Relaxed structures from a DFT study of an adlayer of N(CH3)2 on Si-terminated NbSi2(10-12)

They can include metastable forms and reference structures, such as a clean host or a free molecule. Learned potentials proposed many of the starting structures, and made any amorphous part.

A slab (C24H72N12Nb27Si60), relaxed in rev-vdW-DF2 with the first 45 atoms held:
195
Lattice="14.3393 0 0 -4.658 10.7008 0 0 0 25" pbc="T T F"
Si 10.837 1.617 6
Si 6.56 2.243 6.037
Si -0.275 5.184 6
Si 9.787 5.81 6.037
Si 2.952 8.751 6
Si -1.325 9.377 6.037
Si 13.782 0.504 6.487
Si 2.67 4.071 6.487
Si 5.897 7.638 6.487
Nb 8.364 0.541 6.881
Si 4.105 1.081 6.863
Nb 11.592 4.108 6.881
Si 7.332 4.648 6.863
Nb 0.479 7.674 6.881
Si 10.559 8.215 6.863
Nb 0.284 2.986 7.313
Nb 3.511 6.553 7.313
Nb 6.738 10.12 7.313
Nb 1.702 0.082 7.744
Nb 4.929 3.648 7.744
Nb 8.156 7.215 7.744
Si 9.119 3.031 7.763
Si -1.993 6.598 7.763
Si 1.234 10.165 7.763
Si 12.238 1.901 8.138
Si 1.126 5.468 8.138
Si 4.353 9.035 8.138
Si 6.803 2.023 8.588
Si 2.526 2.649 8.626
Si 10.03 5.59 8.588
Si 5.753 6.216 8.626
Si -1.082 9.157 8.588
Si 8.981 9.783 8.626
Si 9.748 0.911 9.076
Si -1.364 4.478 9.076
Si 1.863 8.045 9.076
Nb 4.331 0.947 9.47
Si 0.071 1.487 9.451
Nb 7.558 4.514 9.47
Si 3.298 5.054 9.451
Nb 10.785 8.081 9.47
Si 6.525 8.621 9.451
Nb 10.589 3.393 9.901
Nb -0.523 6.96 9.901
Nb 2.704 10.526 9.901
Si 5.059 3.472 10.326
Si 8.271 7.037 10.325
Si -2.837 10.622 10.325
Nb 11.995 0.476 10.353
Nb 0.885 4.04 10.371
Nb 4.112 7.605 10.352
Si 8.238 2.306 10.71
Si 11.466 5.856 10.721
Si 0.352 9.447 10.702
Si 2.834 2.483 11.182
Si 12.854 3.039 11.214
Si 6.061 6.031 11.167
Si 1.75 6.59 11.168
Si 9.289 9.615 11.184
Si 4.979 10.167 11.171
Si 9.005 4.978 11.549
Si 5.736 1.433 11.582
Si -2.141 8.599 11.567
Nb 0.306 1.333 12.1
Nb 3.55 4.897 12.1
Nb 6.728 8.462 12.072
Si 10.51 1.79 12.204
Si -0.622 5.379 12.175
Si 2.592 8.949 12.173
Nb 3.361 0.289 12.349
Nb 6.591 3.843 12.347
Nb 9.822 7.412 12.321
Nb 0.049 7.975 12.934
Si 12.373 0.099 13.006
Nb 7.913 0.851 12.971
Si 1.218 3.779 13.037
Si 4.363 7.338 12.997
Nb 11.142 4.437 13.055
Si 8.864 3.228 13.228
Si -2.275 6.829 13.167
Si 0.962 10.357 13.23
Si 12.697 2.402 13.797
H 8.539 5.553 13.814
Si 1.75 6.109 13.755
Si 4.896 9.633 13.769
Si 2.954 2.323 14.019
Si 6.087 5.865 14.021
N 7.297 7.251 14.015
N 1.008 0.085 14.1
H 5.466 1.971 14.058
N 4.203 3.673 14.118
H -2.334 9.11 14.126
Si 9.532 9.36 14.096
H 9.482 7.181 14.192
H 3.231 0.057 14.25
H 6.415 3.582 14.271
C 8.534 6.541 14.27
C 5.449 2.988 14.448
C -2.383 10.151 14.449
H 10.191 1.278 14.835
H 2.345 8.475 14.835
H -1.183 4.653 14.858
N 7.52 1.021 15.049
N -0.41 8.023 15.014
H 0.682 1.927 15.106
H 7.256 9.072 15.07
C 0.508 0.861 15.237
N 10.657 4.708 15.17
H 3.95 5.503 15.156
H -1.669 6.362 15.154
C 6.958 8.031 15.2
H 11.622 0.393 15.344
H 13.771 0.7 15.283
H 2.643 4.348 15.314
C 3.729 4.446 15.269
H 8.646 6.408 15.342
H 5.878 7.992 15.323
H 1.767 9.976 15.347
H 10.799 6.798 15.382
H 3.786 7.683 15.42
H 5.575 2.945 15.535
H 8.359 2.882 15.452
N 1.997 6.542 15.499
N 5.114 10.064 15.538
H -2.249 10.188 15.531
C 10.547 0.558 15.587
N 12.891 2.74 15.572
H 0.257 4.001 15.593
C 2.694 7.779 15.603
H -0.038 9.971 15.61
H 4.719 0.951 15.717
C -0.848 4.027 15.687
H 7.956 4.542 15.725
H -0.029 6.086 15.669
C -0.822 6.823 15.678
H 10.42 2.712 15.785
C 6.96 0.022 15.921
N 2.92 1.988 15.851
N 6.133 5.564 15.853
N 9.584 9.007 15.949
C 7.937 2.03 15.978
C 10.695 5.9 15.981
H -2.757 8.279 16.044
C -0.183 8.995 16.047
H 7.429 7.62 16.098
H 0.951 0.521 16.177
C 10.426 3.706 16.191
H 4.159 4.072 16.204
C 4.056 1.367 16.471
C 7.293 4.98 16.468
H 3.084 10.218 16.496
H 10.499 1.001 16.593
H 7.086 2.359 16.603
H 1.267 3.073 16.622
H 9.794 5.995 16.617
H 2.554 8.218 16.603
H 7.792 9.945 16.61
H 6.278 0.467 16.666
H 8.687 1.649 16.697
H 9.489 3.902 16.74
H -1.104 4.505 16.651
H 11.524 5.848 16.711
H 4.475 6.623 16.659
H -1.122 6.991 16.729
C -3.544 8.674 16.68
H 0.696 8.752 16.674
H 1.219 5.036 16.78
C 1.848 5.926 16.807
H -1.031 9.043 16.754
H 12.447 1.135 16.899
C 12.972 2.082 16.865
C 2.161 2.546 16.946
H 4.465 8.592 16.939
C 5.133 9.446 16.858
H 11.207 3.773 16.965
C 5.383 6.11 16.962
C 8.705 9.499 16.994
H 4.651 2.092 17.079
H 7.872 5.735 17.052
H 3.747 0.568 17.179
H -0.336 1.902 17.205
H 7.002 4.206 17.209
H 6.128 9.109 17.194
H -3.137 9.563 17.218
H 2.804 5.632 17.275
H 2.773 3.25 17.549
H 1.359 6.643 17.496
H 10.575 7.929 17.472
H 1.841 1.743 17.646
H 12.514 2.736 17.632
H 5.998 6.821 17.551
H 4.795 10.197 17.6
H 9.214 10.263 17.618
H 5.09 5.301 17.668
H 8.418 8.679 17.688

A slab (C24H72N12Nb27Si60), relaxed in rev-vdW-DF2 with the first 45 atoms held:
195
Lattice="14.3393 0 0 -4.658 10.7008 0 0 0 25" pbc="T T F"
Si 10.837 1.617 6
Si 6.56 2.243 6.037
Si -0.275 5.184 6
Si 9.787 5.81 6.037
Si 2.952 8.751 6
Si -1.325 9.377 6.037
Si 13.782 0.504 6.487
Si 2.67 4.071 6.487
Si 5.897 7.638 6.487
Nb 8.364 0.541 6.881
Si 4.105 1.081 6.863
Nb 11.592 4.108 6.881
Si 7.332 4.648 6.863
Nb 0.479 7.674 6.881
Si 10.559 8.215 6.863
Nb 0.284 2.986 7.313
Nb 3.511 6.553 7.313
Nb 6.738 10.12 7.313
Nb 1.702 0.082 7.744
Nb 4.929 3.648 7.744
Nb 8.156 7.215 7.744
Si 9.119 3.031 7.763
Si -1.993 6.598 7.763
Si 1.234 10.165 7.763
Si 12.238 1.901 8.138
Si 1.126 5.468 8.138
Si 4.353 9.035 8.138
Si 6.803 2.023 8.588
Si 2.526 2.649 8.626
Si 10.03 5.59 8.588
Si 5.753 6.216 8.626
Si -1.082 9.157 8.588
Si 8.981 9.783 8.626
Si 9.748 0.911 9.076
Si -1.364 4.478 9.076
Si 1.863 8.045 9.076
Nb 4.331 0.947 9.47
Si 0.071 1.487 9.451
Nb 7.558 4.514 9.47
Si 3.298 5.054 9.451
Nb 10.785 8.081 9.47
Si 6.525 8.621 9.451
Nb 10.589 3.393 9.901
Nb -0.523 6.96 9.901
Nb 2.704 10.526 9.901
Si 5.2 3.572 10.232
Nb 12.003 0.53 10.376
Nb 0.879 4.126 10.378
Si 8.36 7.033 10.354
Nb 4.095 7.641 10.355
Si -2.815 10.495 10.363
Si 8.204 2.276 10.744
Si 11.396 5.84 10.701
Si 0.271 9.382 10.71
Si 2.448 2.28 11.084
Si 12.878 3.147 11.149
Si 5.807 5.961 11.153
Si 1.767 6.691 11.189
Si 9.075 9.54 11.225
Si 5.002 10.273 11.207
Si 9.035 4.787 11.713
Si 5.985 0.985 11.775
Si -2.134 8.356 11.798
Nb 0.248 1.344 11.934
Nb 3.486 4.871 11.899
Nb 6.69 8.5 11.99
Si 2.397 9.014 12.027
Si 10.275 1.943 12.088
Si -0.885 5.528 12.062
Si 4.381 2.512 12.208
Nb 6.636 3.762 12.499
Nb 3.332 0.181 12.58
Nb 9.758 7.389 12.646
Si 7.442 6.222 12.785
Nb 11.233 4.312 12.876
Nb 0.173 7.907 12.942
Nb 8.155 0.767 12.994
Si -3.692 9.872 12.997
Si 12.376 1.691 13.118
Si 1.202 5.254 13.125
Si 4.402 8.57 13.059
H 4.315 5.674 13.539
H 3.644 3.944 13.744
Si 0.971 10.206 13.732
Si -2.408 6.527 13.83
Si 8.956 3.346 13.973
H 1.548 2.61 14.153
C 4.362 4.719 14.194
H 6.731 1.879 14.42
N 5.651 4.249 14.373
Si 5.884 10.075 14.402
H -1.527 9.046 14.478
N 3.133 0.822 14.644
H 4.782 2.158 14.644
N 11.736 0.802 14.694
Si -1.407 3.449 14.715
N 0.263 4.224 14.651
H 5.546 6.556 14.723
N 3.744 7.682 14.726
N 9.183 7.691 14.677
H 8.465 9.961 14.711
H 7.553 6.325 14.841
Si 2.112 6.735 14.773
H 7.136 8.053 14.908
C 1.345 3.306 14.986
H 0.013 8.09 14.977
H 13.817 0.845 15.059
H 3.826 5.015 15.108
H 1.224 0.129 15.223
H 8.061 0.849 15.151
C 6.971 1.171 15.248
H 2.232 3.916 15.164
C 7.898 7.318 15.21
C -1.093 8.325 15.199
C 12.952 0.203 15.254
C 3.959 1.831 15.281
H 3.618 9.693 15.321
N 6.027 0.115 15.354
H 10.977 2.674 15.414
H 9.563 5.641 15.439
C 4.909 7.088 15.425
N -1.908 7.178 15.398
H 9.89 1.342 15.48
H 3.363 2.716 15.528
H 0.186 6.16 15.542
H -3.461 8.652 15.462
C 10.941 1.607 15.635
C 3.234 8.727 15.644
H 2.147 8.774 15.559
C 2.192 0.405 15.663
N 9.014 3.647 15.84
H 7.062 3.821 15.813
C 6.045 4.198 15.767
C -0.033 5.125 15.794
C 9.893 8.324 15.775
H 1.127 2.744 15.889
H 5.465 7.914 15.866
H -1.108 5.14 15.969
H 6.968 1.798 16.141
H -0.963 8.877 16.137
H 4.562 6.445 16.235
H 9.374 9.198 16.188
H 12.838 0.05 16.326
H 4.356 1.507 16.251
C 9.199 5.011 16.261
H 6.034 5.183 16.262
H 7.909 7.211 16.302
H -2.131 10.234 16.253
H 2.044 1.199 16.411
H 5.379 3.54 16.358
N 5.79 9.798 16.359
N 13.039 2.921 16.478
N 2.224 6.405 16.58
H 9.977 7.621 16.619
H 11.225 1.403 16.667
H 3.43 4.634 16.726
H 0.467 4.796 16.709
H 8.26 5.416 16.681
H 3.513 8.488 16.669
C 1.049 10.501 16.733
H 8.592 0.07 16.807
H 0.21 1.438 16.791
H 11.375 4.142 16.803
C -2.138 6.904 16.799
H 7.691 8.918 16.798
H 0.068 10.028 16.84
H 8.684 1.852 16.942
H 11.426 6.15 16.938
H 0.791 7.899 17.021
C 8.722 2.925 17.065
H 9.912 5.069 17.105
H 1.797 9.857 17.226
H 5.674 0.732 17.328
C -0.403 2.161 17.325
C 2.853 5.336 17.334
H -1.225 6.561 17.317
H -2.459 7.825 17.323
C 6.781 9.248 17.274
C 4.82 10.356 17.284
C 12.14 3.612 17.373
H 7.765 3.256 17.54
C 1.421 7.158 17.52
H 9.506 3.134 17.817
H 6.366 8.381 17.844
H 9.932 0.452 17.912
H 0.271 2.818 17.924
H 2.098 4.731 17.888
H -1.661 4.342 18.016
H 4.464 9.584 18.004
H 7.071 10.001 18.043
H 13.342 1.583 18.066
H 11.632 2.903 18.058
H 3.543 5.746 18.103
H 0.753 6.492 18.108
H 2.055 7.696 18.259
